Relaxed structures: Fm-3m TiN(100) on P63/mmc Cr2AlC(10-10)

12 cells of TiN(100) on 3 of Cr2AlC(10-10), with [010] along [1-210]; the film is strained by +0.1% and −0.7% in the plane and +0.3% along its normal. The learned potential PET-MAD placed the film on the substrate, for up to three pairs of terminations. DFT then relaxed up to 6 Å on each side of the interface, with the rest of the substrate held and the rest of the film rigid, and the same atoms of each slab alone.

The interface (30 Al, 30 C, 60 Cr, 72 N and 72 Ti atoms), relaxed in r2SCAN+rVV10:
264
Lattice="8.4727 0 0 0 12.6033 0 0 0 38.4" pbc="T T F"
Al 0.001 9.453 6.849
Al 2.826 9.453 6.849
Al 5.65 9.453 6.849
Cr 1.414 7.415 7.74
Cr 4.238 7.415 7.74
Cr 7.062 7.415 7.74
Cr 1.412 11.487 7.742
Cr 4.237 11.487 7.742
Cr 7.061 11.487 7.742
C -0.001 0.086 8.189
C 2.824 0.086 8.189
C 5.648 0.086 8.189
C 0.002 6.215 8.186
C 2.826 6.215 8.186
C 5.65 6.215 8.186
Cr 1.413 1.02 9.137
Cr 4.237 1.02 9.137
Cr 7.062 1.02 9.137
Cr 1.414 5.283 9.139
Cr 4.238 5.283 9.139
Cr 7.063 5.283 9.139
Al 1.413 9.451 9.204
Al 4.237 9.451 9.204
Al 7.062 9.451 9.204
Al 0 3.152 9.802
Al 2.824 3.152 9.802
Al 5.648 3.152 9.802
Cr 0.001 7.343 9.926
Cr 2.825 7.343 9.926
Cr 5.649 7.343 9.926
Cr 0.004 11.563 9.927
Cr 2.828 11.563 9.927
Cr 5.652 11.563 9.927
C 1.414 0.038 10.741
C 4.238 0.038 10.741
C 7.062 0.038 10.741
C 1.413 6.263 10.742
C 4.237 6.263 10.742
C 7.061 6.263 10.742
Cr 0.001 1.098 11.564
Cr 2.825 1.098 11.564
Cr 5.649 1.098 11.564
Cr 0.002 5.206 11.563
Cr 2.826 5.206 11.563
Cr 5.65 5.206 11.563
Al 0 9.45 11.578
Al 2.824 9.45 11.578
Al 5.648 9.45 11.578
Al 1.412 3.148 12.341
Al 4.236 3.148 12.341
Al 7.061 3.148 12.341
Cr 1.413 7.364 12.363
Cr 4.238 7.364 12.363
Cr 7.062 7.364 12.363
Cr 1.415 11.543 12.361
Cr 4.239 11.543 12.361
Cr 7.063 11.543 12.361
C 0 0 13.161
C 2.824 0 13.161
C 5.648 0 13.161
C 0 6.302 13.161
C 2.824 6.302 13.161
C 5.648 6.302 13.161
Cr 4.236 1.031 13.992
Cr 1.422 1.059 13.997
Cr 7.051 1.059 13.998
Cr 1.422 5.243 13.997
Cr 7.051 5.243 13.997
Cr 4.236 5.271 13.993
Al 1.408 9.453 14.034
Al 4.237 9.454 14.032
Al 7.065 9.453 14.034
Al 0 3.151 14.66
Al 2.91 3.151 14.66
Al 5.562 3.151 14.66
Cr 0 7.375 14.784
Cr 2.824 7.394 14.781
Cr 5.649 7.394 14.781
Cr 0.001 11.531 14.785
Cr 2.823 11.512 14.782
Cr 5.65 11.511 14.782
C 1.413 6.34 15.628
C 7.06 6.339 15.627
C 4.237 6.369 15.637
C 4.236 12.536 15.637
C 1.413 12.566 15.63
C 7.06 12.567 15.629
Cr 2.839 1.012 16.437
Cr 5.633 1.013 16.437
Cr 0 1.093 16.383
Cr 0 5.21 16.383
Cr 2.838 5.292 16.439
Cr 5.635 5.292 16.44
Al 0 9.455 16.54
Al 2.825 9.453 16.637
Al 5.648 9.453 16.64
Al 1.583 3.152 16.78
Al 6.89 3.152 16.78
Al 4.236 3.152 17.187
Cr 1.402 7.354 17.241
Cr 7.071 7.353 17.24
Cr 1.403 11.552 17.242
Cr 7.069 11.554 17.24
Cr 4.237 7.32 17.291
Cr 4.237 11.588 17.292
C 2.843 6.375 18.18
C 5.629 6.375 18.181
C 2.844 12.534 18.181
C 5.627 12.533 18.181
C 0 6.752 18.494
C -0.001 12.181 18.479
Cr 1.314 1.015 18.559
Cr 7.157 1.015 18.556
Al 0 3.148 18.563
Cr 1.302 5.298 18.557
Cr 7.17 5.298 18.555
Cr 4.236 1.065 18.971
Cr 4.236 5.245 18.97
Al 2.482 3.157 19.275
Al 5.99 3.157 19.274
Ti 0.001 7.279 20.578
Ti 8.471 11.645 20.569
Ti 2.123 0.974 21.044
N 4.236 1.023 20.986
Ti 6.348 0.972 21.044
N 4.236 5.293 20.985
N -0.001 9.46 20.997
N 4.236 9.46 20.996
N -0.001 0.993 21.135
Ti 8.471 3.152 21.075
Ti 2.123 5.343 21.051
Ti 6.348 5.345 21.05
N 8.472 5.321 21.128
N 2.098 7.391 21.058
Ti 4.234 7.422 21.076
N 6.373 7.391 21.059
Ti 2.07 9.461 21.112
Ti 6.399 9.459 21.115
N 2.097 11.528 21.058
Ti 4.236 11.497 21.073
N 6.374 11.528 21.058
N 2.158 3.157 21.184
N 6.314 3.157 21.184
Ti 4.236 3.158 21.255
Ti 4.235 1.031 23.139
Ti 4.235 5.285 23.14
N 4.235 7.372 23.107
Ti 0 9.46 23.14
N 2.115 9.46 23.126
N 6.355 9.46 23.126
N 4.235 11.547 23.107
N 2.115 1.043 23.16
N 6.355 1.043 23.16
Ti 8.472 1.027 23.164
Ti 2.089 3.156 23.208
N 4.235 3.158 23.233
Ti 6.382 3.156 23.208
N 8.472 3.157 23.156
N 2.115 5.272 23.159
N 6.355 5.272 23.159
Ti 8.472 5.287 23.163
Ti 2.056 7.372 23.184
Ti 6.415 7.371 23.185
N 8.471 7.375 23.177
Ti 4.233 9.459 23.165
Ti 2.056 11.549 23.184
N 8.472 11.544 23.178
Ti 6.414 11.55 23.184
Ti 4.235 7.373 25.247
Ti 2.109 9.46 25.248
Ti 6.362 9.46 25.248
Ti 4.235 11.546 25.247
Ti 2.128 1.048 25.294
N 4.235 1.048 25.289
Ti 6.343 1.048 25.294
N 8.472 1.052 25.315
N 2.113 3.158 25.324
Ti 4.235 3.158 25.272
N 6.357 3.158 25.324
Ti 8.471 3.157 25.284
Ti 2.127 5.268 25.292
N 4.235 5.267 25.289
Ti 6.343 5.268 25.292
N 8.472 5.264 25.314
N 2.112 7.359 25.309
N 6.358 7.359 25.309
Ti 8.472 7.351 25.311
N 4.235 9.46 25.301
N 8.472 9.46 25.297
N 2.112 11.56 25.309
N 6.358 11.56 25.309
Ti 8.471 11.569 25.311
N 2.118 1.057 27.4
Ti 4.234 1.058 27.43
N 6.354 1.057 27.4
Ti 8.471 1.058 27.43
N 0 3.158 27.4
Ti 2.116 3.158 27.43
N 4.236 3.158 27.4
Ti 6.352 3.158 27.43
N 2.118 5.258 27.4
Ti 4.234 5.259 27.43
N 6.354 5.258 27.4
Ti 8.471 5.259 27.43
N 0 7.359 27.4
Ti 2.116 7.359 27.43
N 4.236 7.359 27.4
Ti 6.352 7.359 27.43
N 2.118 9.459 27.4
Ti 4.234 9.46 27.43
N 6.354 9.459 27.4
Ti 8.471 9.46 27.43
N 0 11.56 27.4
Ti 2.116 11.561 27.43
N 4.236 11.56 27.4
Ti 6.352 11.561 27.43
N 0 1.056 29.533
Ti 2.116 1.056 29.513
N 4.236 1.056 29.533
Ti 6.353 1.056 29.513
N 2.118 3.156 29.533
Ti 4.235 3.156 29.513
N 6.354 3.156 29.533
Ti 8.471 3.156 29.513
N 0 5.257 29.533
Ti 2.116 5.257 29.513
N 4.236 5.257 29.533
Ti 6.353 5.257 29.513
N 2.118 7.357 29.533
Ti 4.235 7.357 29.513
N 6.354 7.357 29.533
Ti 8.471 7.357 29.513
N 0 9.458 29.533
Ti 2.116 9.458 29.513
N 4.236 9.458 29.533
Ti 6.353 9.458 29.513
N 2.118 11.558 29.533
Ti 4.235 11.558 29.513
N 6.354 11.558 29.533
Ti 8.471 11.558 29.513
Ti 0 1.055 31.517
Ti 4.237 1.055 31.517
Ti 2.119 3.156 31.517
Ti 6.355 3.156 31.517
Ti 0 5.256 31.517
Ti 4.237 5.256 31.517
Ti 2.119 7.357 31.517
Ti 6.355 7.357 31.517
Ti 0 9.457 31.517
Ti 4.237 9.457 31.517
Ti 2.119 11.558 31.517
Ti 6.355 11.558 31.517
N 2.119 1.057 31.703
N 6.356 1.057 31.703
N 0.001 3.158 31.703
N 4.238 3.158 31.703
N 2.119 5.258 31.703
N 6.356 5.258 31.703
N 0.001 7.359 31.703
N 4.238 7.359 31.703
N 2.119 9.46 31.703
N 6.356 9.46 31.703
N 0.001 11.56 31.703
N 4.238 11.56 31.703

The strained slab of Fm-3m TiN(100) alone (72 N and 72 Ti atoms), relaxed in r2SCAN+rVV10:
144
Lattice="8.4727 0 0 0 12.6033 0 0 0 24" pbc="T T F"
N 4.227 1.055 6.67
N 8.463 1.055 6.67
N 2.109 3.156 6.67
N 6.345 3.156 6.67
N 4.227 5.256 6.669
N 8.463 5.256 6.67
N 2.109 7.357 6.67
N 6.345 7.357 6.67
N 4.227 9.457 6.67
N 8.463 9.457 6.67
N 2.109 11.558 6.67
N 6.345 11.558 6.67
Ti 2.109 1.055 6.84
Ti 6.345 1.055 6.84
Ti 4.227 3.156 6.84
Ti 8.463 3.155 6.84
Ti 2.109 5.256 6.84
Ti 6.345 5.256 6.84
Ti 4.227 7.357 6.84
Ti 8.463 7.357 6.84
Ti 2.109 9.457 6.84
Ti 6.345 9.457 6.84
Ti 4.227 11.558 6.84
Ti 8.463 11.558 6.84
N 2.109 1.055 8.818
N 6.345 1.055 8.819
N 4.227 3.156 8.818
N 8.463 3.156 8.818
N 2.109 5.256 8.819
N 6.345 5.256 8.818
N 4.227 7.357 8.818
N 8.463 7.357 8.819
N 2.109 9.458 8.819
N 6.345 9.457 8.818
N 4.227 11.558 8.819
N 8.464 11.558 8.819
Ti 4.227 1.056 8.859
Ti 8.463 1.055 8.859
Ti 2.109 3.156 8.859
Ti 6.345 3.156 8.859
Ti 4.227 5.257 8.859
Ti 8.464 5.256 8.859
Ti 2.109 7.357 8.859
Ti 6.345 7.357 8.859
Ti 4.227 9.458 8.859
Ti 8.464 9.457 8.86
Ti 2.109 11.558 8.859
Ti 6.346 11.558 8.86
Ti 2.109 1.055 10.914
Ti 6.345 1.055 10.914
Ti 4.227 3.156 10.914
Ti 8.464 3.156 10.914
Ti 2.109 5.256 10.914
Ti 6.346 5.256 10.914
Ti 4.228 7.357 10.914
Ti 8.464 7.357 10.914
Ti 2.109 9.457 10.914
Ti 6.345 9.457 10.914
Ti 4.228 11.558 10.914
Ti 8.464 11.558 10.914
N 4.227 1.055 10.971
N 8.464 1.055 10.971
N 2.109 3.156 10.971
N 6.345 3.156 10.971
N 4.227 5.256 10.971
N 8.464 5.256 10.971
N 2.109 7.357 10.971
N 6.345 7.357 10.971
N 4.227 9.457 10.971
N 8.463 9.457 10.971
N 2.109 11.558 10.971
N 6.345 11.558 10.971
N 2.11 1.055 13.045
N 6.347 1.055 13.045
N 4.228 3.156 13.045
N 8.465 3.156 13.045
N 2.11 5.256 13.045
N 6.347 5.256 13.045
N 4.228 7.357 13.045
N 8.465 7.357 13.045
N 2.11 9.457 13.045
N 6.347 9.457 13.045
N 4.228 11.558 13.045
N 8.465 11.558 13.045
Ti 4.226 1.056 13.076
Ti 8.463 1.056 13.076
Ti 2.108 3.157 13.076
Ti 6.345 3.157 13.076
Ti 4.226 5.257 13.076
Ti 8.463 5.257 13.076
Ti 2.108 7.358 13.076
Ti 6.345 7.358 13.076
Ti 4.226 9.458 13.076
Ti 8.463 9.458 13.076
Ti 2.108 11.559 13.076
Ti 6.345 11.559 13.076
Ti 2.109 1.054 15.158
N 4.228 1.054 15.178
Ti 6.345 1.054 15.158
N 8.465 1.054 15.178
N 2.11 3.154 15.178
Ti 4.227 3.154 15.158
N 6.346 3.154 15.178
Ti 8.463 3.154 15.158
Ti 2.109 5.255 15.158
N 4.228 5.255 15.178
Ti 6.345 5.255 15.158
N 8.465 5.255 15.178
N 2.11 7.355 15.178
Ti 4.227 7.356 15.158
N 6.346 7.355 15.178
Ti 8.463 7.356 15.158
Ti 2.109 9.456 15.158
N 4.228 9.456 15.178
Ti 6.345 9.456 15.158
N 8.465 9.456 15.178
N 2.11 11.556 15.178
Ti 4.227 11.557 15.158
N 6.346 11.556 15.178
Ti 8.463 11.557 15.158
Ti 4.229 1.053 17.162
Ti 8.465 1.053 17.162
Ti 2.111 3.154 17.162
Ti 6.347 3.154 17.162
Ti 4.229 5.254 17.162
Ti 8.465 5.254 17.162
Ti 2.111 7.355 17.162
Ti 6.347 7.355 17.162
Ti 4.229 9.456 17.162
Ti 8.465 9.456 17.162
Ti 2.111 11.556 17.162
Ti 6.347 11.556 17.162
N 2.112 1.056 17.348
N 6.348 1.056 17.348
N 4.23 3.156 17.348
N 8.466 3.156 17.348
N 2.112 5.257 17.348
N 6.348 5.257 17.348
N 4.23 7.357 17.348
N 8.466 7.357 17.348
N 2.112 9.458 17.348
N 6.348 9.458 17.348
N 4.23 11.558 17.348
N 8.466 11.558 17.348
